Relaxed point defects in DyFeO3 (Pnma)

Each is one defect in a periodic cell, named by the atoms that it adds and removes. Nearby atoms may have rearranged, and its site needn't be the most stable one. Unless it was free, the lattice is the bulk crystal's, which may come from another functional.

One O vacancy (Dy16Fe16O47), relaxed in r2SCANh:
79
Lattice="0 0 -10.509 5.5829 -7.5803 15.7635 -5.5829 -7.5803 -15.7635" pbc="T T T"
O -4.498 -7.994 -22.652
O -3.89 -7.112 -20.004
Fe -2.791 -11.368 -18.384
Fe -2.81 -7.561 -18.388
Fe -2.79 -3.795 -18.38
O -3.027 -5.676 -17.791
O -4.498 -8.026 -17.392
Dy -3.182 -9.475 -15.857
Dy -2.385 -5.648 -15.644
O -3.873 -7.142 -14.77
O -2.576 -9.461 -13.711
Fe -2.782 -7.566 -13.141
O -3.059 -5.654 -12.539
O -1.707 -10.934 -11.494
O -1.704 -7.994 -11.526
O -1.727 -3.339 -11.506
O -0.219 -13.259 -11.076
O -0.227 -5.675 -11.094
Dy -3.181 -9.461 -10.621
Fe -0.01 -11.352 -10.489
Fe -0.004 -7.574 -10.508
Fe -0.009 -3.778 -10.513
Dy -2.405 -5.667 -10.419
O 0.207 -1.888 -9.914
O -1.094 -7.15 -8.885
O -1.096 -4.21 -8.885
O -1.06 -11.779 -8.845
O -2.582 -9.457 -8.48
Dy 0.369 -13.345 -8.031
Dy 0.384 -5.673 -8.005
Dy -0.45 -9.474 -7.774
Dy -0.387 -1.895 -7.764
O 1.104 -8.096 -6.867
O 1.093 -3.347 -6.868
O -1.688 -10.906 -6.278
O -1.698 -8.022 -6.277
O -1.711 -3.37 -6.242
O -0.19 -13.223 -5.879
O -0.211 -5.698 -5.863
Fe 0.009 -15.132 -5.254
Fe 0.05 -11.363 -5.274
Fe 0.006 -7.586 -5.272
Fe 0.023 -3.794 -5.252
O 0.255 -9.479 -4.683
O 0.226 -1.873 -4.69
O 1.728 -11.758 -4.285
O 1.71 -7.149 -4.246
O 1.731 -4.215 -4.245
O -1.142 -11.803 -3.585
O -1.094 -7.132 -3.65
O -0.997 -4.21 -3.649
Dy 0.364 -13.239 -2.719
Dy 0.398 -5.683 -2.726
Fe 2.789 -7.56 -2.602
Dy -0.402 -1.923 -2.555
Dy -0.392 -9.487 -2.544
O 2.58 -5.677 -2.029
O 1.082 -10.942 -1.61
O 1.082 -8.014 -1.617
O 1.095 -3.347 -1.606
Dy 2.399 -9.46 -0.111
Fe 0.004 -0.01 -0.033
Dy 3.205 -5.65 0.122
O 0.215 -9.462 0.599
O 1.697 -7.125 1.005
O 1.691 -4.211 1.014
O 1.662 -11.796 1.071
O 2.999 -9.473 2.023
Fe 2.754 -11.36 2.643
Fe 2.776 -7.593 2.618
Fe 2.786 -3.792 2.64
O 2.545 -5.7 3.229
O 3.897 -8.006 4.217
Dy 2.463 -9.426 5.228
Dy 3.179 -5.681 5.348
O 4.467 -7.172 6.842
O 3.007 -9.468 7.357
O 3.891 -7.993 9.502
O 4.485 -7.118 12.107
